Relaxed structures: Fm-3m BaTe(100) on Fd-3m Si(100)

5 cells of BaTe(100) on 9 of Si(100), with [031] along [011]; the film is strained by +3.8% and +3.8% in the plane and −1.0% along its normal. The learned potential PET-MAD placed the film on the substrate, for up to three pairs of terminations. DFT then relaxed up to 6 Å on each side of the interface, with the rest of the substrate held and the rest of the film rigid, and the same atoms of each slab alone.

The interface (30 Ba, 18 H, 153 Si and 30 Te atoms), relaxed in r2SCAN+rVV10:
231
Lattice="11.5209 0 0 0 11.5209 0 0 0 56" pbc="T T F"
H 1.923 1.66 6.565
H 5.763 1.66 6.565
H 9.603 1.66 6.565
H 1.923 5.5 6.565
H 5.763 5.5 6.565
H 9.603 5.5 6.565
H 1.923 9.34 6.565
H 5.763 9.34 6.565
H 9.603 9.34 6.565
H 1.915 3.691 7.715
H 5.755 3.691 7.715
H 9.595 3.691 7.715
H 1.915 7.531 7.715
H 5.755 7.531 7.715
H 9.595 7.531 7.715
H 1.915 11.371 7.715
H 5.755 11.371 7.715
H 9.595 11.371 7.715
Si 1.92 2.223 7.939
Si 5.76 2.223 7.939
Si 9.6 2.223 7.939
Si 1.92 6.063 7.939
Si 5.76 6.063 7.939
Si 9.6 6.063 7.939
Si 1.92 9.904 7.939
Si 5.76 9.904 7.939
Si 9.6 9.904 7.939
Si 3.839 1.896 9.23
Si 7.679 1.896 9.23
Si 11.52 1.896 9.23
Si 3.839 5.736 9.23
Si 7.679 5.736 9.23
Si 11.52 5.736 9.23
Si 3.839 9.576 9.23
Si 7.679 9.576 9.23
Si 11.52 9.576 9.23
Si 0 3.818 10.586
Si 3.841 3.818 10.586
Si 7.681 3.818 10.586
Si 0 7.658 10.586
Si 3.841 7.658 10.586
Si 7.681 7.658 10.586
Si 0 11.498 10.586
Si 3.841 11.498 10.586
Si 7.681 11.498 10.586
Si 1.92 0.002 11.943
Si 5.76 0.002 11.943
Si 9.6 0.002 11.943
Si 1.92 3.842 11.943
Si 5.76 3.842 11.943
Si 9.6 3.842 11.943
Si 1.92 7.683 11.943
Si 5.76 7.683 11.943
Si 9.6 7.683 11.943
Si 1.92 1.92 13.297
Si 5.76 1.92 13.297
Si 9.601 1.92 13.297
Si 1.92 5.76 13.297
Si 5.76 5.76 13.297
Si 9.601 5.76 13.297
Si 1.92 9.601 13.297
Si 5.76 9.601 13.297
Si 9.601 9.601 13.297
Si 0 1.92 14.655
Si 3.84 1.92 14.655
Si 7.681 1.92 14.655
Si 0 5.76 14.655
Si 3.84 5.76 14.655
Si 7.681 5.76 14.655
Si 0 9.601 14.655
Si 3.84 9.601 14.655
Si 7.681 9.601 14.655
Si 0 0 16.013
Si 3.84 0 16.013
Si 7.681 0 16.013
Si 0 3.84 16.013
Si 3.84 3.84 16.013
Si 7.681 3.84 16.013
Si 0 7.681 16.013
Si 3.84 7.681 16.013
Si 7.681 7.681 16.013
Si 1.92 0 17.37
Si 5.76 0 17.37
Si 9.601 0 17.37
Si 1.92 3.84 17.37
Si 5.76 3.84 17.37
Si 9.601 3.84 17.37
Si 1.92 7.681 17.37
Si 5.76 7.681 17.37
Si 9.601 7.681 17.37
Si 1.92 1.92 18.728
Si 5.76 1.92 18.728
Si 9.601 1.92 18.728
Si 1.92 5.76 18.728
Si 5.76 5.76 18.728
Si 9.601 5.76 18.728
Si 1.92 9.601 18.728
Si 5.76 9.601 18.728
Si 9.601 9.601 18.728
Si 0 1.92 20.086
Si 3.84 1.92 20.086
Si 7.681 1.92 20.086
Si 0 5.76 20.086
Si 3.84 5.76 20.086
Si 7.681 5.76 20.086
Si 0 9.601 20.086
Si 3.84 9.601 20.086
Si 7.681 9.601 20.086
Si 0 0 21.444
Si 3.84 0 21.444
Si 7.681 0 21.444
Si 0 3.84 21.444
Si 3.84 3.84 21.444
Si 7.681 3.84 21.444
Si 0 7.681 21.444
Si 3.84 7.681 21.444
Si 7.681 7.681 21.444
Si 1.92 0 22.801
Si 5.76 0 22.801
Si 9.601 0 22.801
Si 1.92 3.84 22.801
Si 5.76 3.84 22.801
Si 9.601 3.84 22.801
Si 1.92 7.681 22.801
Si 5.76 7.681 22.801
Si 9.601 7.681 22.801
Si 1.92 1.92 24.159
Si 5.76 1.92 24.159
Si 9.601 1.92 24.159
Si 1.92 5.76 24.159
Si 5.76 5.76 24.159
Si 9.601 5.76 24.159
Si 1.92 9.601 24.159
Si 5.76 9.601 24.159
Si 9.601 9.601 24.159
Si 7.679 1.852 25.502
Si 11.517 1.981 25.492
Si 11.503 5.715 25.529
Si 7.689 5.802 25.495
Si 3.844 9.611 25.545
Si 7.68 9.592 25.456
Si 11.516 9.6 25.538
Si 3.851 1.93 25.576
Si 3.843 5.763 25.555
Si 0.002 0.076 26.808
Si 7.681 3.828 26.758
Si 11.507 7.632 26.877
Si 3.845 7.697 26.921
Si 7.703 7.737 26.863
Si 7.676 11.43 26.884
Si 0.024 3.828 26.962
Si 3.805 3.859 26.971
Si 3.856 11.514 26.954
Si 9.62 0.048 28.184
Si 1.882 0.069 28.225
Si 9.54 3.725 28.221
Si 5.813 3.928 28.223
Si 1.889 7.599 28.238
Si 5.812 7.696 28.238
Si 9.615 7.752 28.302
Si 1.907 3.835 28.419
Si 5.771 11.353 28.362
Si 6.655 1.915 28.971
Si 8.74 5.72 29.047
Si 1.215 9.596 29.207
Si 8.951 1.848 29.544
Si 6.414 5.811 29.527
Si 10.387 9.735 29.464
Si 1.458 1.868 29.676
Si 2.275 5.809 29.7
Si 6.49 9.432 29.666
Te 3.069 1.65 31.85
Te 0.686 6.179 31.822
Ba 6.668 0.477 31.981
Ba 10.937 2.84 31.992
Ba 4.371 5.021 32.025
Ba 8.518 7.293 31.957
Te 5.212 8.721 32.022
Te 9.979 10.461 31.973
Ba 1.945 9.729 32.233
Te 7.635 3.858 32.262
Ba 0.732 6.16 35.44
Te 6.49 0.423 35.49
Ba 3.027 1.636 35.458
Te 11.114 2.686 35.497
Te 4.161 5.083 35.517
Te 8.798 7.35 35.482
Ba 5.362 8.527 35.515
Ba 9.934 10.759 35.519
Ba 7.642 3.887 35.571
Te 1.864 9.652 35.59
Ba 6.487 0.431 38.981
Te 3.03 1.583 38.981
Ba 11.095 2.735 38.981
Te 7.639 3.887 38.981
Ba 4.183 5.039 38.981
Te 0.726 6.191 38.981
Ba 8.791 7.343 38.981
Te 5.335 8.495 38.981
Ba 1.878 9.647 38.981
Te 9.943 10.8 38.981
Te 6.487 0.431 42.458
Ba 3.03 1.583 42.458
Te 11.095 2.735 42.458
Ba 7.639 3.887 42.458
Te 4.183 5.039 42.458
Ba 0.726 6.191 42.458
Te 8.791 7.343 42.458
Ba 5.335 8.495 42.458
Te 1.878 9.647 42.458
Ba 9.943 10.8 42.458
Te 3.03 1.579 45.93
Te 7.638 3.883 45.93
Te 0.726 6.188 45.93
Te 5.334 8.492 45.93
Te 9.942 10.796 45.93
Ba 6.494 0.432 45.951
Ba 11.102 2.736 45.951
Ba 4.19 5.04 45.951
Ba 8.798 7.344 45.951
Ba 1.886 9.648 45.951
Ba 3.036 1.575 49.313
Ba 7.644 3.88 49.313
Ba 0.732 6.184 49.313
Ba 5.34 8.488 49.313
Ba 9.948 10.792 49.313
Te 6.492 0.424 49.397
Te 11.101 2.728 49.397
Te 4.188 5.032 49.397
Te 8.796 7.336 49.397
Te 1.884 9.641 49.397

The strained slab of Fm-3m BaTe(100) alone (30 Ba and 30 Te atoms), relaxed in r2SCAN+rVV10:
60
Lattice="11.5209 0 0 0 11.5209 0 0 0 30.72" pbc="T T F"
Te 3.026 1.579 6.684
Te 7.634 3.882 6.682
Te 0.723 6.188 6.682
Te 5.332 8.492 6.68
Te 9.937 10.794 6.681
Ba 6.484 0.424 6.766
Ba 11.091 2.727 6.767
Ba 4.18 5.03 6.767
Ba 8.79 7.341 6.766
Ba 1.878 9.641 6.765
Te 6.478 0.432 10.149
Ba 3.023 1.583 10.13
Te 11.087 2.736 10.149
Ba 7.631 3.888 10.127
Te 4.173 5.039 10.149
Ba 0.718 6.192 10.13
Te 8.783 7.345 10.148
Ba 5.327 8.496 10.127
Te 1.869 9.648 10.148
Ba 9.935 10.8 10.128
Ba 6.477 0.436 13.625
Te 3.021 1.588 13.625
Ba 11.085 2.74 13.625
Te 7.629 3.892 13.625
Ba 4.173 5.044 13.625
Te 0.717 6.196 13.625
Ba 8.781 7.348 13.625
Te 5.325 8.5 13.625
Ba 1.869 9.652 13.625
Te 9.933 10.805 13.625
Te 6.477 0.436 17.101
Ba 3.021 1.588 17.101
Te 11.085 2.74 17.101
Ba 7.629 3.892 17.101
Te 4.173 5.044 17.101
Ba 0.717 6.196 17.101
Te 8.781 7.348 17.101
Ba 5.325 8.5 17.101
Te 1.869 9.652 17.101
Ba 9.933 10.805 17.101
Ba 6.484 0.437 20.595
Te 3.02 1.584 20.573
Ba 11.093 2.741 20.595
Te 7.628 3.888 20.573
Ba 4.18 5.045 20.595
Te 0.716 6.192 20.573
Ba 8.789 7.349 20.595
Te 5.324 8.497 20.573
Ba 1.876 9.653 20.595
Te 9.933 10.801 20.573
Te 6.483 0.429 24.04
Ba 3.026 1.581 23.956
Te 11.091 2.733 24.04
Ba 7.635 3.885 23.956
Te 4.178 5.037 24.04
Ba 0.722 6.189 23.956
Te 8.787 7.341 24.04
Ba 5.33 8.493 23.956
Te 1.874 9.646 24.04
Ba 9.939 10.797 23.956
